Relaxed structures from a DFT study of interstitial H in amorphous Ga-Zn oxide (Ga:Zn = 1:1)

They can include metastable forms and reference structures, such as a clean host or a free molecule. Learned potentials proposed many of the starting structures, and made any amorphous part.

A periodic cell (Ga36HO90Zn36, charge +1), relaxed in r2SCAN:
163
Lattice="12.6973 0 0 0 12.6973 0 0 0 12.6973" pbc="T T T"
Zn 2.55 7.832 0.002
O 5.442 1.001 0.103
O 8.06 0.965 0.072
Zn 4.728 5.258 0.162
O 0.479 7.201 0.231
Zn 7.038 7.211 0.194
Zn 6.748 2.42 0.497
Zn 3.704 1.054 0.82
O 7.238 11.269 0.947
O 2.985 11.943 0.918
Ga 0.547 5.483 0.99
Zn 12.001 8.74 1.214
O 7.869 8.45 1.445
O 10.341 12.384 1.359
O 5.836 6.191 1.496
Ga 8.483 12.59 1.527
Ga 11.302 1.411 1.603
Zn 10.054 4.607 1.59
Zn 1.261 11.66 1.663
O 3.096 8.093 1.82
O 0.438 1.543 1.944
O 1.901 4.763 2.102
O 11.813 5.34 2.147
Ga 6.903 9.829 2.143
O 0.584 9.895 2.086
Zn 1.842 2.845 2.218
O 7.027 3.366 2.168
O 10.305 2.82 2.347
O 8.678 5.802 2.341
O 10.761 7.974 2.542
O 3.392 1.799 2.593
Ga 6.955 5.145 2.601
Zn 4.678 7.383 2.698
Ga 8.966 7.624 2.658
Ga 1.806 8.803 2.88
O 7.875 0.707 3.043
O 5.559 9.057 3.136
Ga 11.764 6.681 3.392
O 0.862 7.253 3.383
O 7.964 10.633 3.398
O 4.865 11.878 3.454
Ga 2.019 5.786 3.636
Ga 7.389 2.367 3.66
O 1.827 12.287 3.71
Ga 3.585 0.449 3.821
O 11.238 0.82 3.789
Zn 0.47 1.016 3.862
Zn 6.695 12.128 3.88
O 3.682 6.338 4.134
Ga 10.383 2.464 4.157
Zn 4.401 10.155 4.249
O 6.396 5.251 4.331
O 8.406 7.979 4.428
O 2.487 9.634 4.389
O 8.736 2.962 4.779
Zn 10.69 11.962 4.83
O 6.069 2.213 4.928
Ga 1.426 10.993 4.985
O 1.465 2.078 5.115
O 1.098 5.146 5.072
O 11.239 6.454 5.105
Ga 8.168 9.876 5.057
O 12.36 10.926 5.261
Zn 7.211 6.603 5.412
O 11.475 3.291 5.464
O 9.917 10.253 5.473
Zn 5.652 3.968 5.605
O 3.888 0.52 5.663
O 7.125 11.63 5.712
Ga 0.618 3.546 5.767
Zn 9.785 7.505 5.838
Ga 3.872 6.411 5.976
O 9.775 0.492 6.087
Zn 5.688 0.688 6.186
Zn 0.358 6.691 6.182
O 5.506 7.237 6.323
O 4.51 10.017 6.283
Zn 10.517 4.894 6.449
O 8.777 5.952 6.477
Ga 11.455 9.767 6.483
Zn 2.315 1.114 6.576
Zn 8.024 2.783 6.634
O 2.334 7.054 6.708
O 7.577 9.065 6.704
O 4.181 4.726 6.844
O 1.818 11.658 6.809
Zn 10.957 1.756 6.878
Ga 8.318 12.443 6.858
O 12.615 8.428 7.022
Ga 5.766 8.921 7.026
O 7.154 1.129 7.432
O 6.756 4.105 7.369
O 9.786 3.216 7.482
Ga 3.351 10.755 7.498
O 12.579 1.042 7.574
O 0.98 3.699 7.567
O 10.113 8.44 7.562
O 11.751 5.936 7.726
O 11.41 11 7.864
Ga 0.23 11.982 7.887
Zn 8.061 5.567 8.167
Ga 8.714 9.497 8.155
Zn 2.854 3.644 8.281
Ga 5.398 4.934 8.335
O 8.512 11.319 8.253
O 2.632 1.63 8.432
Ga 2.343 7.718 8.393
Ga 11.593 7.672 8.552
O 2.54 9.524 8.59
O 4.403 11.842 8.556
Zn 0.508 2.252 8.938
O 5.876 9.177 8.878
Zn 0.176 5.007 8.967
O 6.462 6.254 9.069
O 3.87 6.971 9.203
Ga 9.734 3.247 9.304
Zn 7.035 1.174 9.414
Ga 3.703 0.569 9.493
O 1.154 6.837 9.548
O 4.318 4.16 9.611
O 8.871 4.798 9.714
O 0.498 11.665 9.718
Ga 5.49 7.614 9.79
Zn 11.194 10.601 9.767
Zn 5.609 10.873 9.78
O 8.823 1.788 9.906
O 11.511 3.468 9.881
O 12.283 8.993 9.859
O 5.192 1.561 9.952
O 1.705 4.214 9.982
O 9.162 9.53 9.963
Zn 1.337 9.868 10.089
Zn 8.664 11.418 10.22
O 10.924 6.9 10.332
Zn 2.856 5.766 10.383
O 6.957 12.15 10.508
O 0.726 1.77 10.824
O 2.82 12.442 10.928
Ga 4.782 2.974 11.041
O 10.351 11.95 11.024
Ga 9.618 5.767 11.056
Zn 12.662 7.45 11.09
Ga 0.967 0.011 11.182
Zn 9.541 1.106 11.539
Ga 1.716 3.189 11.492
Zn 9.728 8.518 11.494
O 5.668 7.976 11.605
O 2.367 9.501 11.688
O 5.127 10.754 11.734
Ga 11.54 3.391 11.752
O 8.584 7.026 11.83
H 5.474 8.928 11.77
Ga 3.348 10.999 12.112
O 3.288 2.656 12.162
O 5.881 3.887 12.164
O 3.152 6.034 12.238
O 10.271 4.604 12.326
Ga 6.32 12.201 12.288
O 11.067 1.806 12.478
O 0.423 4.049 12.506
O 10.895 9.584 12.593
Ga 11.105 11.401 12.642
O 0.175 11.95 12.651

A periodic cell (Ga36HO90Zn36, charge +1), relaxed in r2SCAN:
163
Lattice="12.6973 0 0 0 12.6973 0 0 0 12.6973" pbc="T T T"
Zn 2.545 7.826 0.001
O 5.449 0.997 0.1
O 8.069 0.956 0.08
Zn 4.733 5.254 0.165
O 0.476 7.196 0.233
Zn 7.044 7.202 0.193
Zn 6.755 2.413 0.499
Zn 3.711 1.055 0.814
O 7.238 11.26 0.95
O 2.975 11.949 0.907
Ga 0.536 5.475 0.99
Zn 11.989 8.732 1.22
O 10.345 12.361 1.358
O 5.833 6.182 1.503
O 7.854 8.439 1.459
Ga 8.485 12.575 1.534
Ga 11.31 1.387 1.591
Zn 10.053 4.604 1.577
Zn 1.249 11.677 1.654
O 3.095 8.099 1.813
O 0.452 1.501 1.932
O 1.887 4.75 2.105
O 11.805 5.34 2.15
O 0.576 9.904 2.076
Zn 1.839 2.832 2.214
O 7.031 3.356 2.173
Ga 6.9 9.825 2.151
O 10.327 2.809 2.327
O 8.684 5.788 2.358
O 3.401 1.802 2.586
Ga 6.957 5.138 2.605
O 10.756 7.973 2.552
Zn 4.674 7.379 2.696
Ga 8.963 7.615 2.66
Ga 1.798 8.807 2.866
O 7.887 0.696 3.051
O 5.549 9.054 3.135
Ga 11.76 6.681 3.398
O 0.858 7.253 3.368
O 7.963 10.627 3.405
O 4.883 11.883 3.462
Ga 2.012 5.785 3.63
Ga 7.413 2.361 3.661
O 1.845 12.292 3.714
Ga 3.602 0.455 3.819
O 11.25 0.818 3.79
Zn 0.48 1.012 3.868
Zn 6.712 12.122 3.91
Ga 10.404 2.472 4.14
O 3.676 6.33 4.129
Zn 4.394 10.157 4.235
O 6.398 5.249 4.335
O 8.408 7.976 4.434
O 2.483 9.63 4.377
O 8.762 2.962 4.773
Zn 10.696 11.96 4.832
O 6.119 2.212 4.958
Ga 1.436 10.995 4.979
O 1.477 2.093 5.104
O 1.093 5.156 5.072
O 11.239 6.466 5.115
Ga 8.175 9.871 5.069
O 12.374 10.946 5.286
Zn 7.212 6.607 5.411
O 11.483 3.297 5.458
O 9.936 10.236 5.456
Zn 5.666 3.968 5.608
O 3.915 0.553 5.658
O 7.159 11.6 5.736
Ga 0.623 3.553 5.767
Zn 9.787 7.519 5.857
Ga 3.863 6.4 5.971
O 9.781 0.477 6.097
Zn 5.709 0.685 6.207
Zn 0.351 6.696 6.191
O 5.494 7.23 6.311
O 4.506 10.028 6.266
Zn 10.511 4.897 6.448
O 8.778 5.964 6.484
Ga 11.449 9.778 6.501
Zn 2.344 1.143 6.567
Zn 8.027 2.756 6.626
O 2.33 7.049 6.712
O 7.565 9.041 6.708
O 4.186 4.718 6.844
O 1.851 11.679 6.79
Zn 10.957 1.759 6.864
Ga 8.351 12.403 6.897
O 12.609 8.436 7.037
Ga 5.747 8.915 7.006
O 7.179 1.096 7.448
O 6.768 4.09 7.376
O 9.786 3.215 7.475
Ga 3.365 10.76 7.499
O 12.595 1.068 7.551
O 0.989 3.714 7.567
O 10.111 8.462 7.595
O 11.742 5.943 7.732
Ga 0.267 12.009 7.836
O 11.438 11.04 7.852
Zn 8.065 5.566 8.171
Ga 8.652 9.429 8.201
Zn 2.858 3.656 8.283
Ga 5.408 4.921 8.332
O 8.598 11.271 8.279
O 2.641 1.64 8.431
Ga 2.336 7.728 8.391
Ga 11.594 7.683 8.566
O 2.519 9.538 8.576
O 4.414 11.85 8.554
Zn 0.505 2.265 8.933
O 5.805 9.182 8.854
Zn 0.176 5.021 8.965
O 6.456 6.259 9.055
O 3.853 6.983 9.216
Ga 9.741 3.248 9.299
Zn 7.055 1.157 9.427
Ga 3.716 0.577 9.49
O 1.121 6.88 9.546
O 4.323 4.162 9.613
O 8.885 4.803 9.714
O 0.521 11.701 9.691
Ga 5.487 7.618 9.782
Zn 11.306 10.743 9.759
Zn 5.611 10.866 9.785
O 5.207 1.564 9.947
O 8.835 1.791 9.908
O 11.523 3.456 9.87
O 12.242 9.044 9.876
O 1.705 4.243 9.984
O 8.773 9.356 10.033
Zn 1.334 9.871 10.085
O 10.914 6.919 10.341
Zn 8.629 11.285 10.259
Zn 2.857 5.782 10.391
O 6.963 12.143 10.512
O 0.739 1.786 10.822
O 2.83 12.444 10.925
Ga 4.797 2.976 11.037
O 10.315 11.888 11.023
Ga 9.635 5.747 11.073
Zn 12.643 7.486 11.104
Ga 0.984 0.027 11.181
Zn 9.533 1.078 11.529
Ga 1.733 3.208 11.488
Zn 9.713 8.502 11.463
O 5.678 7.958 11.601
Ga 11.561 3.348 11.742
O 2.363 9.498 11.681
O 5.126 10.746 11.738
H 5.49 8.91 11.772
O 8.643 6.968 11.937
Ga 3.348 10.994 12.11
O 3.3 2.658 12.154
O 5.892 3.885 12.167
O 3.151 6.027 12.247
O 10.292 4.558 12.318
Ga 6.321 12.191 12.29
O 11.08 1.757 12.457
O 0.428 4.03 12.515
O 10.88 9.555 12.588
Ga 11.101 11.368 12.645
O 0.17 11.931 12.619

A periodic cell (Ga36HO90Zn36, charge +1), relaxed in HSE06:
163
Lattice="12.6973 0 0 0 12.6973 0 0 0 12.6973" pbc="T T T"
Zn 2.559 7.828 0.009
O 5.452 0.961 0.132
O 8.056 0.956 0.078
Zn 4.74 5.248 0.164
O 0.485 7.182 0.22
Zn 7.044 7.246 0.183
Zn 6.727 2.404 0.502
Zn 3.714 1.034 0.832
O 2.977 11.929 0.894
Ga 0.559 5.474 0.987
O 7.245 11.261 0.991
Zn 11.996 8.727 1.199
O 10.331 12.392 1.356
O 5.848 6.189 1.483
O 7.869 8.447 1.482
Ga 8.476 12.611 1.536
Ga 11.301 1.414 1.617
Zn 10.073 4.578 1.586
Zn 1.271 11.619 1.651
O 3.085 8.079 1.83
O 0.422 1.573 1.962
O 1.907 4.768 2.106
O 11.829 5.324 2.14
O 0.582 9.866 2.084
Zn 1.846 2.848 2.228
O 7.011 3.344 2.178
Ga 6.9 9.824 2.172
O 8.674 5.762 2.303
O 10.295 2.806 2.366
O 10.772 7.934 2.531
O 3.385 1.794 2.59
Ga 6.95 5.124 2.583
Ga 8.989 7.56 2.616
Zn 4.677 7.372 2.691
Ga 1.8 8.786 2.89
O 7.854 0.692 3.054
O 5.543 9.05 3.127
Ga 11.784 6.656 3.388
O 0.87 7.236 3.401
O 4.837 11.878 3.442
O 7.904 10.603 3.498
Ga 2.03 5.774 3.644
Ga 7.368 2.351 3.676
O 1.82 12.283 3.703
Ga 3.576 0.454 3.827
O 11.223 0.811 3.797
Zn 0.458 1.003 3.858
Zn 6.667 12.122 3.916
O 3.687 6.333 4.14
Ga 10.365 2.445 4.17
Zn 4.389 10.161 4.238
O 6.392 5.252 4.306
O 8.469 7.864 4.413
O 2.472 9.636 4.384
O 8.722 2.938 4.79
Zn 10.684 11.956 4.849
O 6.04 2.242 4.928
Ga 8.285 9.673 4.987
Ga 1.435 11.003 4.986
O 1.431 2.069 5.119
O 1.118 5.122 5.076
O 11.275 6.408 5.096
O 12.374 10.943 5.271
Zn 7.23 6.523 5.443
O 9.965 10.195 5.436
O 11.462 3.271 5.474
Zn 5.614 3.982 5.586
O 3.859 0.562 5.655
Ga 0.603 3.535 5.769
O 6.917 11.877 5.792
Zn 9.847 7.427 5.87
Ga 3.887 6.434 5.974
O 9.753 0.465 6.092
Zn 5.675 0.711 6.193
Zn 0.378 6.675 6.18
O 5.532 7.246 6.321
O 4.487 9.998 6.28
Zn 10.534 4.854 6.482
O 8.798 5.925 6.507
Ga 11.492 9.763 6.468
Zn 2.299 1.116 6.576
Zn 8.012 2.832 6.656
O 2.349 7.066 6.706
O 7.584 9.146 6.651
O 4.172 4.752 6.842
O 1.817 11.646 6.816
Zn 10.932 1.725 6.888
Ga 8.243 12.518 6.861
O 12.606 8.408 7.01
Ga 5.781 8.944 6.996
O 6.743 4.176 7.337
O 7.167 1.235 7.507
O 9.793 3.203 7.512
Ga 3.351 10.745 7.503
O 12.559 1.026 7.595
O 0.976 3.688 7.566
O 10.107 8.429 7.553
O 11.757 5.939 7.735
O 11.423 10.976 7.858
Ga 0.231 11.973 7.891
Ga 8.752 9.55 8.103
Zn 8.059 5.568 8.202
O 8.508 11.355 8.218
Zn 2.857 3.636 8.277
Ga 5.388 4.969 8.324
O 2.633 1.626 8.435
Ga 2.358 7.709 8.393
Ga 11.591 7.674 8.546
O 2.535 9.512 8.585
O 4.386 11.83 8.571
O 5.897 9.186 8.847
Zn 0.517 2.24 8.938
Zn 0.187 4.997 8.965
O 6.462 6.266 9.08
O 3.888 6.976 9.195
Ga 9.744 3.248 9.33
Ga 3.698 0.563 9.498
Zn 7.04 1.202 9.461
O 1.178 6.82 9.547
O 4.33 4.16 9.592
O 8.889 4.802 9.734
O 0.491 11.654 9.721
Ga 5.501 7.639 9.775
O 12.296 8.975 9.849
Zn 11.209 10.594 9.767
Zn 5.63 10.882 9.769
O 11.522 3.471 9.893
O 9.195 9.562 9.915
O 5.177 1.55 9.978
O 8.833 1.812 9.96
O 1.722 4.2 9.977
Zn 1.346 9.862 10.087
Zn 8.685 11.448 10.18
O 10.919 6.91 10.335
Zn 2.871 5.76 10.377
O 6.972 12.145 10.526
O 0.728 1.755 10.827
O 2.808 12.424 10.918
Ga 4.768 2.983 11.028
O 10.357 11.952 11.029
Ga 9.625 5.773 11.075
Zn 12.675 7.425 11.073
Ga 0.962 12.695 11.186
Zn 9.752 8.524 11.434
Ga 1.719 3.173 11.481
Zn 9.556 1.105 11.572
O 5.696 8.015 11.582
H 5.493 8.963 11.75
O 2.38 9.495 11.683
O 5.139 10.745 11.73
Ga 11.557 3.393 11.757
O 8.608 7.044 11.845
Ga 3.359 10.992 12.096
O 3.289 2.65 12.151
O 5.875 3.868 12.156
O 3.183 6.043 12.222
O 10.293 4.608 12.325
Ga 6.333 12.175 12.304
O 11.075 1.823 12.499
O 0.442 4.05 12.495
O 10.891 9.588 12.588
Ga 11.098 11.401 12.646
O 0.166 11.949 12.655

A periodic cell (Ga36HO90Zn36, charge +1), relaxed in r2SCAN:
163
Lattice="12.6973 0 0 0 12.6973 0 0 0 12.6973" pbc="T T T"
O 8.031 0.989 0.053
Zn 7.043 7.277 0.095
O 0.465 7.241 0.209
O 5.37 0.9 0.309
Zn 7.015 2.569 0.484
Ga 0.588 5.494 0.935
O 7.241 11.314 0.991
O 3.012 11.567 1.091
Zn 12.049 8.786 1.186
O 5.861 6.218 1.45
O 7.894 8.502 1.392
O 10.329 12.422 1.357
Zn 10.075 4.609 1.546
Ga 8.486 12.643 1.537
Ga 11.376 1.404 1.6
Zn 4.211 0.199 1.704
O 3.11 8.185 1.717
Zn 1.203 11.789 1.693
Zn 2.131 2.687 1.791
O 0.532 1.366 1.894
O 1.863 4.657 2.03
O 11.81 5.383 2.055
Ga 6.904 9.839 2.149
O 0.557 9.968 2.123
O 7.157 3.394 2.18
O 10.388 2.827 2.327
O 8.695 5.808 2.269
Ga 6.95 5.185 2.534
Zn 4.679 7.413 2.545
O 10.773 8.019 2.491
Ga 8.998 7.605 2.571
O 3.501 1.723 2.721
Ga 1.828 8.848 2.808
O 7.842 0.712 3.041
O 5.499 9.125 3.065
Ga 11.804 6.719 3.302
O 0.911 7.24 3.256
Ga 2.029 5.722 3.512
O 7.856 10.632 3.515
O 4.785 12.05 3.512
Ga 7.393 2.379 3.682
O 11.276 0.836 3.807
Zn 0.518 1.089 3.853
O 1.857 12.335 3.854
O 3.679 6.364 3.957
Zn 6.668 12.172 3.976
Ga 10.412 2.479 4.138
Ga 3.495 0.637 4.178
Zn 4.379 10.206 4.225
O 6.407 5.242 4.261
O 8.454 7.9 4.376
O 2.486 9.638 4.361
O 8.763 2.933 4.784
O 6.024 2.192 4.887
Zn 10.702 11.985 4.867
O 1.167 5.152 5.021
O 11.32 6.484 5.023
Ga 8.251 9.69 5.007
Ga 1.417 10.969 5.009
O 1.523 2.069 5.157
O 12.355 10.952 5.32
O 11.519 3.288 5.449
Zn 7.237 6.515 5.398
Zn 5.568 3.959 5.464
O 9.931 10.233 5.453
Ga 0.675 3.572 5.732
Ga 3.866 6.491 5.775
Zn 9.867 7.452 5.814
O 6.922 11.932 5.838
O 3.861 0.605 5.954
O 9.768 0.479 6.125
Zn 0.406 6.714 6.1
O 5.512 7.285 6.188
Zn 5.704 0.764 6.312
O 4.529 10.049 6.286
Zn 10.582 4.865 6.417
O 8.852 5.911 6.4
Ga 11.447 9.761 6.492
Zn 8.024 2.861 6.637
O 4.147 4.811 6.606
O 2.362 7.162 6.563
Zn 2.147 1.084 6.725
O 7.563 9.137 6.681
Zn 10.976 1.758 6.855
O 1.806 11.613 6.851
Ga 8.262 12.545 6.914
O 12.616 8.434 7.006
Ga 5.757 8.905 7.039
O 6.741 4.21 7.174
O 12.608 1.006 7.542
O 9.807 3.21 7.481
Ga 3.38 10.774 7.52
O 7.172 1.28 7.589
O 0.972 3.678 7.555
O 11.829 5.915 7.605
O 10.099 8.402 7.562
O 11.372 10.974 7.897
Ga 0.205 11.935 7.902
Ga 5.359 5.14 8.039
Zn 8.102 5.553 8.091
Ga 8.734 9.514 8.136
Zn 2.811 3.619 8.247
O 8.494 11.332 8.234
Ga 2.416 7.689 8.289
O 2.576 1.611 8.547
Ga 11.638 7.623 8.508
O 2.602 9.483 8.581
O 4.384 11.846 8.65
O 6.504 6.38 8.763
Zn 0.446 2.247 8.938
O 5.823 9.117 8.916
Zn 0.14 5.019 8.982
O 3.916 6.792 9.047
O 4.451 4.051 9.242
Ga 9.703 3.276 9.3
Zn 6.944 1.288 9.54
H 4.862 3.204 9.528
O 1.187 6.874 9.456
Ga 3.649 0.549 9.583
O 8.855 4.846 9.684
O 0.522 11.648 9.723
O 11.5 3.437 9.844
Ga 5.505 7.495 9.815
Zn 11.16 10.557 9.798
Zn 5.571 10.799 9.837
O 1.779 4.235 9.947
O 12.244 8.956 9.86
O 8.767 1.873 9.989
O 9.16 9.57 9.97
Zn 1.325 9.817 10.024
O 5.025 1.652 10.227
O 11.145 6.611 10.181
Zn 8.648 11.492 10.163
Zn 2.769 5.881 10.375
O 6.928 12.206 10.505
O 0.722 1.786 10.808
Ga 9.682 5.812 10.999
O 10.33 11.979 11.016
Zn 12.667 7.438 11.074
O 2.816 12.452 11.067
Ga 0.967 0.028 11.181
Zn 9.566 1.127 11.54
Ga 1.683 3.241 11.462
O 5.567 7.199 11.579
Zn 9.588 8.706 11.641
O 2.366 9.447 11.603
Ga 11.495 3.401 11.721
O 8.709 7.083 11.833
O 5.123 10.817 11.756
Ga 4.633 2.277 11.965
Ga 3.333 10.906 12.14
O 3.007 5.94 12.235
O 5.721 3.706 12.277
O 10.155 4.543 12.266
Ga 6.334 12.176 12.28
O 0.354 4.133 12.391
O 11.093 1.804 12.478
Zn 4.869 5.481 12.515
O 2.945 2.615 12.572
Zn 2.561 7.798 12.635
O 10.885 9.654 12.614
Ga 11.106 11.46 12.636
O 0.177 11.953 12.633

A periodic cell (Ga36HO90Zn36, charge +1), relaxed in HSE06:
163
Lattice="12.6973 0 0 0 12.6973 0 0 0 12.6973" pbc="T T T"
O 8.023 0.978 0.054
Zn 7.034 7.326 0.092
O 0.463 7.224 0.195
O 5.365 0.894 0.306
Zn 7.01 2.564 0.493
Ga 0.589 5.491 0.934
O 7.221 11.315 1.009
O 3.009 11.579 1.083
Zn 12.029 8.77 1.184
O 10.321 12.409 1.337
O 7.86 8.495 1.444
O 5.858 6.219 1.455
Ga 8.48 12.634 1.532
Ga 11.376 1.394 1.587
Zn 10.083 4.606 1.55
Zn 4.207 0.206 1.712
O 3.092 8.17 1.741
Zn 1.196 11.747 1.663
Zn 2.136 2.691 1.787
O 0.524 1.375 1.887
O 1.856 4.664 2.039
O 11.815 5.384 2.055
O 0.549 9.945 2.124
O 7.166 3.4 2.181
Ga 6.888 9.843 2.169
O 10.403 2.819 2.324
O 8.703 5.801 2.279
Ga 6.957 5.191 2.523
O 10.772 8.003 2.509
Zn 4.673 7.409 2.559
Ga 8.996 7.598 2.566
O 3.496 1.726 2.729
Ga 1.814 8.835 2.825
O 7.84 0.714 3.029
O 5.476 9.134 3.067
Ga 11.803 6.704 3.312
O 0.903 7.233 3.281
Ga 2.026 5.72 3.523
O 7.834 10.632 3.536
O 4.78 12.06 3.521
Ga 7.409 2.38 3.675
O 11.277 0.833 3.804
Zn 0.523 1.079 3.834
O 1.866 12.337 3.87
O 3.668 6.36 3.982
Zn 6.668 12.184 3.983
Ga 10.425 2.476 4.13
Ga 3.495 0.641 4.181
O 6.41 5.266 4.245
Zn 4.365 10.213 4.227
O 8.466 7.893 4.378
O 2.473 9.64 4.365
O 8.779 2.924 4.775
O 6.042 2.215 4.877
Zn 10.7 11.987 4.868
O 1.162 5.146 5.027
O 11.327 6.459 5.034
Ga 8.269 9.674 4.995
Ga 1.419 10.975 5.013
O 1.502 2.064 5.156
O 12.36 10.953 5.309
Zn 5.574 3.981 5.434
Zn 7.24 6.513 5.403
O 9.94 10.226 5.44
O 11.518 3.288 5.451
Ga 0.67 3.566 5.724
Ga 3.864 6.493 5.796
Zn 9.874 7.442 5.804
O 6.905 11.983 5.846
O 3.865 0.658 5.949
O 9.764 0.481 6.123
Zn 0.401 6.721 6.102
O 5.508 7.292 6.198
Zn 5.708 0.808 6.308
O 4.521 10.049 6.295
Zn 10.58 4.868 6.437
O 8.854 5.922 6.417
Ga 11.46 9.767 6.477
Zn 8.04 2.871 6.631
O 4.16 4.81 6.608
O 2.357 7.135 6.595
Zn 2.146 1.081 6.717
O 7.557 9.168 6.669
Zn 10.974 1.754 6.848
O 1.809 11.611 6.854
Ga 8.252 12.57 6.914
O 12.608 8.429 6.995
Ga 5.757 8.912 7.038
O 6.76 4.226 7.144
O 9.818 3.21 7.491
O 0.989 3.676 7.544
O 10.108 8.428 7.524
Ga 3.373 10.759 7.53
O 12.604 1.011 7.552
O 7.18 1.305 7.601
O 11.791 5.936 7.676
O 11.389 10.982 7.875
Ga 0.213 11.945 7.899
Ga 5.38 5.107 8.028
Zn 8.098 5.567 8.106
Ga 8.758 9.552 8.088
Zn 2.837 3.591 8.243
O 8.503 11.358 8.223
Ga 2.398 7.677 8.314
O 2.574 1.597 8.547
Ga 11.612 7.66 8.511
O 2.582 9.47 8.574
O 4.359 11.829 8.669
O 6.483 6.361 8.772
Zn 0.462 2.241 8.942
Zn 0.217 5.005 8.921
O 5.802 9.108 8.911
O 3.891 6.8 9.074
O 4.48 4.022 9.225
Ga 9.72 3.277 9.306
H 4.873 3.176 9.526
O 1.165 6.84 9.476
Ga 3.642 0.542 9.592
Zn 6.966 1.28 9.551
O 8.873 4.844 9.68
O 0.516 11.664 9.72
O 11.513 3.463 9.849
Ga 5.488 7.489 9.811
O 12.28 8.982 9.827
Zn 11.181 10.585 9.775
Zn 5.566 10.791 9.842
O 1.816 4.207 9.941
O 9.175 9.567 9.908
O 8.78 1.89 10.008
Zn 1.345 9.846 10.034
O 5.017 1.643 10.231
Zn 8.639 11.45 10.166
O 10.953 6.871 10.278
Zn 2.774 5.864 10.392
O 6.934 12.196 10.514
O 0.716 1.785 10.815
Ga 9.622 5.792 11.038
O 10.317 11.961 11.02
Zn 12.664 7.449 11.058
O 2.797 12.446 11.065
Ga 0.953 0.029 11.189
Zn 9.779 8.548 11.424
Zn 9.568 1.106 11.548
Ga 1.683 3.233 11.462
O 5.567 7.208 11.572
O 2.375 9.452 11.611
Ga 11.506 3.396 11.719
O 5.119 10.826 11.757
O 8.696 7.074 11.885
Ga 4.634 2.272 11.966
Ga 3.335 10.912 12.142
O 3.02 5.943 12.242
O 5.72 3.695 12.275
O 10.168 4.533 12.267
Ga 6.335 12.173 12.286
O 0.361 4.142 12.377
O 11.092 1.808 12.474
Zn 4.885 5.489 12.522
O 2.946 2.609 12.565
O 10.912 9.608 12.561
Ga 11.088 11.414 12.629
O 0.152 11.948 12.627
Zn 2.561 7.797 12.653
